Relaxed crystal structures

Na3Ti8N12 (P-3m1), relaxed in r2SCAN:
{"group": "P-3m1", "cell": {"a": 6.041, "c": 8.082}, "sites": [["Na", "3e", 0.5, 0, 0], ["N", "6i", 0.1681, 0.8319, 0.2244], ["N", "2d", "2/3", "1/3", 0.2194], ["Ti", "6i", 0.8344, 0.1656, 0.3335], ["Ti", "2d", "1/3", "2/3", 0.3406], ["N", "1b", 0, 0, 0.5], ["N", "3f", 0.5, 0, 0.5]]}

Na6Ti14N21 (P-3), relaxed in r2SCAN:
{"group": "P-3", "cell": {"a": 7.992, "c": 8.068}, "sites": [["Na", "6g", 0.2759, 0.8607, 0.0003], ["N", "6g", 0.1921, 0.2402, 0.2243], ["N", "6g", 0.4755, 0.0951, 0.2188], ["N", "2d", "1/3", "2/3", 0.2192], ["Ti", "6g", 0.8111, 0.7633, 0.3344], ["Ti", "6g", 0.523, 0.9045, 0.3365], ["Ti", "2d", "2/3", "1/3", 0.3337], ["N", "1b", 0, 0, 0.5], ["N", "6g", 0.2864, 0.8566, 0.5006]]}

Ba3Ti14N21 (R3), relaxed in r2SCAN:
{"group": "R3", "cell": {"a": 7.973, "c": 26.915}, "sites": [["Ba", "9b", 0.28, 0.3248, 0], ["N", "3a", 0, 0, 0.0781], ["N", "9b", 0.2858, 0.8552, 0.0827], ["N", "9b", 0.7135, 0.1405, 0.0834], ["Ti", "3a", 0, 0, 0.7806], ["Ti", "9b", 0.809, 0.7631, 0.1154], ["Ti", "9b", 0.5205, 0.9038, 0.1187], ["N", "3a", 0, 0, 0.5001], ["N", "9b", 0.1895, 0.2359, 0.1659], ["N", "9b", 0.4757, 0.0952, 0.1658], ["Ti", "3a", 0, 0, 0.2168], ["Ti", "9b", 0.2852, 0.857, 0.2175], ["Ti", "9b", 0.7163, 0.1462, 0.2131], ["N", "3a", 0, 0, 0.9168], ["N", "9b", 0.8097, 0.7611, 0.2504], ["N", "9b", 0.5264, 0.9078, 0.2486]]}

Ba3Ti14N21 (P3), relaxed in r2SCAN:
{"group": "P3", "cell": {"a": 7.977, "c": 8.945}, "sites": [["Ba", "3d", 0.2649, 0.3015, 0], ["N", "1a", 0, 0, 0.2343], ["N", "3d", 0.284, 0.8552, 0.2468], ["N", "3d", 0.7136, 0.1408, 0.2506], ["Ti", "1c", "2/3", "1/3", 0.3431], ["Ti", "3d", 0.8089, 0.7629, 0.3482], ["Ti", "3d", 0.5203, 0.9039, 0.3534], ["N", "1b", "1/3", "2/3", 0.4983], ["N", "3d", 0.1881, 0.2354, 0.4982], ["N", "3d", 0.4742, 0.0944, 0.498], ["Ti", "1a", 0, 0, 0.6508], ["Ti", "3d", 0.2864, 0.8586, 0.648], ["Ti", "3d", 0.7159, 0.1465, 0.6448], ["N", "1c", "2/3", "1/3", 0.7454], ["N", "3d", 0.8096, 0.7623, 0.7556], ["N", "3d", 0.5243, 0.9052, 0.7449]]}

Sr3Ti14N21 (P3), relaxed in r2SCAN:
{"group": "P3", "cell": {"a": 7.969, "c": 8.565}, "sites": [["Sr", "3d", 0.2448, 0.2923, 0], ["N", "1a", 0, 0, 0.2195], ["N", "3d", 0.283, 0.8546, 0.237], ["N", "3d", 0.7134, 0.1396, 0.2384], ["Ti", "1c", "2/3", "1/3", 0.3334], ["Ti", "3d", 0.8089, 0.7621, 0.342], ["Ti", "3d", 0.52, 0.9043, 0.3469], ["N", "1b", "1/3", "2/3", 0.4994], ["N", "3d", 0.1877, 0.2347, 0.4983], ["N", "3d", 0.4738, 0.0944, 0.4974], ["Ti", "1a", 0, 0, 0.6566], ["Ti", "3d", 0.2871, 0.8584, 0.6547], ["Ti", "3d", 0.716, 0.1467, 0.6517], ["N", "1c", "2/3", "1/3", 0.7539], ["N", "3d", 0.8101, 0.7631, 0.7684], ["N", "3d", 0.5248, 0.9052, 0.7561]]}

La4Ti26N39 (C2/m), relaxed in r2SCAN:
{"group": "C2/m", "cell": {"a": 5.198, "b": 39.025, "c": 8.409, "beta": 90.23}, "sites": [["La", "4g", 0, 0.0744, 0], ["La", "4g", 0, 0.308, 0], ["N", "4i", 0.3313, 0, 0.2392], ["N", "8j", 0.8362, 0.0397, 0.2302], ["N", "8j", 0.3239, 0.0772, 0.2306], ["N", "8j", 0.8359, 0.1146, 0.2296], ["N", "8j", 0.337, 0.1551, 0.2298], ["N", "8j", 0.8238, 0.1924, 0.2301], ["N", "8j", 0.3367, 0.2298, 0.2298], ["Ti", "4i", 0.6672, 0, 0.3278], ["Ti", "8j", 0.1712, 0.0378, 0.3479], ["Ti", "8j", 0.6633, 0.0769, 0.342], ["Ti", "8j", 0.1665, 0.1154, 0.3408], ["Ti", "8j", 0.6675, 0.1534, 0.3427], ["Ti", "8j", 0.1637, 0.1922, 0.3421], ["Ti", "8j", 0.6672, 0.2311, 0.3422], ["N", "2c", 0, 0, 0.5], ["N", "4h", 0, 0.0778, 0.5], ["N", "4h", 0, 0.1543, 0.5], ["N", "4h", 0, 0.2309, 0.5], ["N", "4h", 0, 0.3075, 0.5], ["N", "4h", 0, 0.3841, 0.5], ["N", "4h", 0, 0.4609, 0.5]]}

Nd4Ti26N39 (C2/m), relaxed in r2SCAN:
{"group": "C2/m", "cell": {"a": 5.2, "b": 39.043, "c": 8.272, "beta": 90.19}, "sites": [["Nd", "4g", 0, 0.075, 0], ["Nd", "4g", 0, 0.3079, 0], ["N", "4i", 0.3317, 0, 0.2354], ["N", "8j", 0.8362, 0.0397, 0.2257], ["N", "8j", 0.3243, 0.0773, 0.2263], ["N", "8j", 0.8363, 0.1146, 0.2252], ["N", "8j", 0.3372, 0.1551, 0.2256], ["N", "8j", 0.8243, 0.1924, 0.2259], ["N", "8j", 0.3369, 0.2298, 0.2256], ["Ti", "4i", 0.6673, 0, 0.3248], ["Ti", "8j", 0.1713, 0.0378, 0.3451], ["Ti", "8j", 0.6632, 0.0768, 0.3394], ["Ti", "8j", 0.1669, 0.1154, 0.3383], ["Ti", "8j", 0.6678, 0.1534, 0.3398], ["Ti", "8j", 0.1638, 0.1922, 0.3395], ["Ti", "8j", 0.6675, 0.2311, 0.3395], ["N", "2c", 0, 0, 0.5], ["N", "4h", 0, 0.0778, 0.5], ["N", "4h", 0, 0.1543, 0.5], ["N", "4h", 0, 0.2309, 0.5], ["N", "4h", 0, 0.3075, 0.5], ["N", "4h", 0, 0.3841, 0.5], ["N", "4h", 0, 0.4609, 0.5]]}

La3Ti20N30 (P2/m), relaxed in r2SCAN:
{"group": "P2/m", "cell": {"a": 5.2, "b": 15.016, "c": 8.407, "beta": 90.29}, "sites": [["La", "2i", 0, 0.1936, 0], ["La", "1e", 0.5, 0.5, 0], ["N", "2m", 0.3309, 0, 0.2392], ["N", "4o", 0.8358, 0.1032, 0.2302], ["N", "4o", 0.3235, 0.2006, 0.2307], ["N", "4o", 0.8357, 0.2976, 0.2296], ["N", "4o", 0.3368, 0.403, 0.2299], ["N", "2n", 0.8235, 0.5, 0.2303], ["Ti", "2m", 0.6668, 0, 0.328], ["Ti", "4o", 0.1708, 0.0983, 0.3479], ["Ti", "4o", 0.663, 0.1999, 0.3421], ["Ti", "4o", 0.1665, 0.3003, 0.3409], ["Ti", "4o", 0.6673, 0.399, 0.3426], ["Ti", "2n", 0.1636, 0.5, 0.3422], ["N", "1c", 0, 0, 0.5], ["N", "2l", 0.5, 0.1014, 0.5], ["N", "2k", 0, 0.2018, 0.5], ["N", "2l", 0.5, 0.3009, 0.5], ["N", "2k", 0, 0.4005, 0.5], ["N", "1h", 0.5, 0.5, 0.5]]}

La4Ti26N39 (P-1), relaxed in r2SCAN:
{"group": "P-1", "cell": {"a": 5.2, "b": 19.687, "c": 12.324, "alpha": 43.5, "beta": 90.08, "gamma": 97.58}, "sites": [["La", "2i", 0.0746, 0.1495, 0.0006], ["La", "2i", 0.3101, 0.6158, -0.0005], ["N", "2i", 0.2765, 0.8902, 0.2376], ["N", "2i", 0.824, 0.9733, 0.2298], ["N", "2i", 0.3484, 0.0477, 0.2308], ["N", "2i", 0.8983, 0.1226, 0.2299], ["N", "2i", 0.4396, 0.2039, 0.2298], ["N", "2i", 0.9629, 0.2786, 0.2304], ["N", "2i", 0.5139, 0.3532, 0.231], ["N", "2i", 0.0542, 0.4343, 0.2302], ["N", "2i", 0.579, 0.5095, 0.2297], ["N", "2i", 0.1295, 0.5845, 0.2294], ["N", "2i", 0.6696, 0.6653, 0.2298], ["N", "2i", 0.1943, 0.7393, 0.2307], ["N", "2i", 0.7442, 0.8146, 0.2298], ["Ti", "2i", 0.591, 0.8491, 0.3277], ["Ti", "2i", 0.1301, 0.9158, 0.3457], ["Ti", "2i", 0.6571, 0.9948, 0.3427], ["Ti", "2i", 0.2059, 0.0752, 0.3405], ["Ti", "2i", 0.7463, 0.1484, 0.3417], ["Ti", "2i", 0.2755, 0.2255, 0.3444], ["Ti", "2i", 0.8199, 0.3049, 0.3418], ["Ti", "2i", 0.3584, 0.3788, 0.3443], ["Ti", "2i", 0.8931, 0.4579, 0.3418], ["Ti", "2i", 0.4353, 0.5352, 0.342], ["Ti", "2i", 0.9723, 0.6114, 0.3412], ["Ti", "2i", 0.5072, 0.6883, 0.3423], ["Ti", "2i", 0.0516, 0.7647, 0.3453], ["N", "1f", 0.5, 0, 0.5], ["N", "2i", 0.04, 0.0789, 0.4954], ["N", "2i", 0.5741, 0.1523, 0.5031], ["N", "2i", 0.115, 0.2314, 0.4991], ["N", "2i", 0.6531, 0.3085, 0.4995], ["N", "2i", 0.1938, 0.3858, 0.4988], ["N", "2i", 0.7308, 0.4618, 0.4997]]}

La4Ti26N39 (P1), relaxed in r2SCAN:
{"group": "P1", "cell": {"a": 5.209, "b": 8.423, "c": 19.726, "alpha": 90.24, "beta": 97.58, "gamma": 90.09}, "sites": [["La", "1a", 0, 0, 0], ["La", "1a", 0.1639, 0.9997, 0.2931], ["La", "1a", 0.3857, 0.9996, 0.7656], ["La", "1a", 0.7695, 0.9987, 0.5341], ["Ti", "1a", 0.0225, 0.3373, 0.3832], ["Ti", "1a", 0.0486, 0.657, 0.7645], ["Ti", "1a", 0.1059, 0.3411, 0.5354], ["Ti", "1a", 0.1297, 0.6605, 0.9159], ["Ti", "1a", 0.1791, 0.3413, 0.6882], ["Ti", "1a", 0.2037, 0.6513, 0.0656], ["Ti", "1a", 0.2551, 0.343, 0.8429], ["Ti", "1a", 0.2981, 0.6624, 0.2333], ["Ti", "1a", 0.3301, 0.3427, 0.9961], ["Ti", "1a", 0.3604, 0.6589, 0.3845], ["Ti", "1a", 0.4269, 0.3308, 0.1502], ["Ti", "1a", 0.435, 0.6559, 0.5365], ["Ti", "1a", 0.4807, 0.3489, 0.3036], ["Ti", "1a", 0.5141, 0.6561, 0.6888], ["Ti", "1a", 0.5595, 0.3408, 0.4563], ["Ti", "1a", 0.5933, 0.6578, 0.8435], ["Ti", "1a", 0.6408, 0.3413, 0.6114], ["Ti", "1a", 0.67, 0.6567, 0.9971], ["Ti", "1a", 0.7201, 0.342, 0.7643], ["Ti", "1a", 0.7348, 0.6671, 0.1528], ["Ti", "1a", 0.7899, 0.3415, 0.9167], ["Ti", "1a", 0.8265, 0.6545, 0.3066], ["Ti", "1a", 0.8606, 0.3422, 0.0703], ["Ti", "1a", 0.8997, 0.6558, 0.4582], ["Ti", "1a", 0.9393, 0.3456, 0.2314], ["Ti", "1a", 0.9751, 0.6567, 0.6121], ["N", "1a", 0.0024, 0.5023, 0.9977], ["N", "1a", 0.0303, 0.7692, 0.3814], ["N", "1a", 0.0598, 0.23, 0.7656], ["N", "1a", 0.0959, 0.7683, 0.5365], ["N", "1a", 0.123, 0.231, 0.9213], ["N", "1a", 0.154, 0.5033, 0.3049], ["N", "1a", 0.1867, 0.7689, 0.6917], ["N", "1a", 0.196, 0.2356, 0.0711], ["N", "1a", 0.2313, 0.4977, 0.4592], ["N", "1a", 0.2615, 0.7706, 0.8407], ["N", "1a", 0.2739, 0.2426, 0.2286], ["N", "1a", 0.3085, 0.4984, 0.6125], ["N", "1a", 0.3273, 0.7714, 0.9961], ["N", "1a", 0.3311, 0.8957, 0.1859], ["N", "1a", 0.3535, 0.2308, 0.3787], ["N", "1a", 0.3851, 0.4993, 0.7657], ["N", "1a", 0.4164, 0.7932, 0.1497], ["N", "1a", 0.4446, 0.2288, 0.5354], ["N", "1a", 0.4625, 0.5003, 0.9188], ["N", "1a", 0.4887, 0.7672, 0.3091], ["N", "1a", 0.5097, 0.2292, 0.6911], ["N", "1a", 0.534, 0.5033, 0.0744], ["N", "1a", 0.572, 0.7681, 0.4623], ["N", "1a", 0.584, 0.2302, 0.8405], ["N", "1a", 0.6108, 0.5021, 0.2263], ["N", "1a", 0.6459, 0.7686, 0.611], ["N", "1a", 0.6722, 0.2304, 0.9958], ["N", "1a", 0.6942, 0.4979, 0.3833], ["N", "1a", 0.7109, 0.7691, 0.766], ["N", "1a", 0.7521, 0.2444, 0.1501], ["N", "1a", 0.7706, 0.4987, 0.5368], ["N", "1a", 0.8016, 0.7702, 0.9215], ["N", "1a", 0.8266, 0.2307, 0.3041], ["N", "1a", 0.8473, 0.4991, 0.6901], ["N", "1a", 0.8838, 0.7652, 0.0716], ["N", "1a", 0.8935, 0.2284, 0.4605], ["N", "1a", 0.9246, 0.5005, 0.8436], ["N", "1a", 0.9424, 0.7604, 0.2286], ["N", "1a", 0.969, 0.2292, 0.61]]}
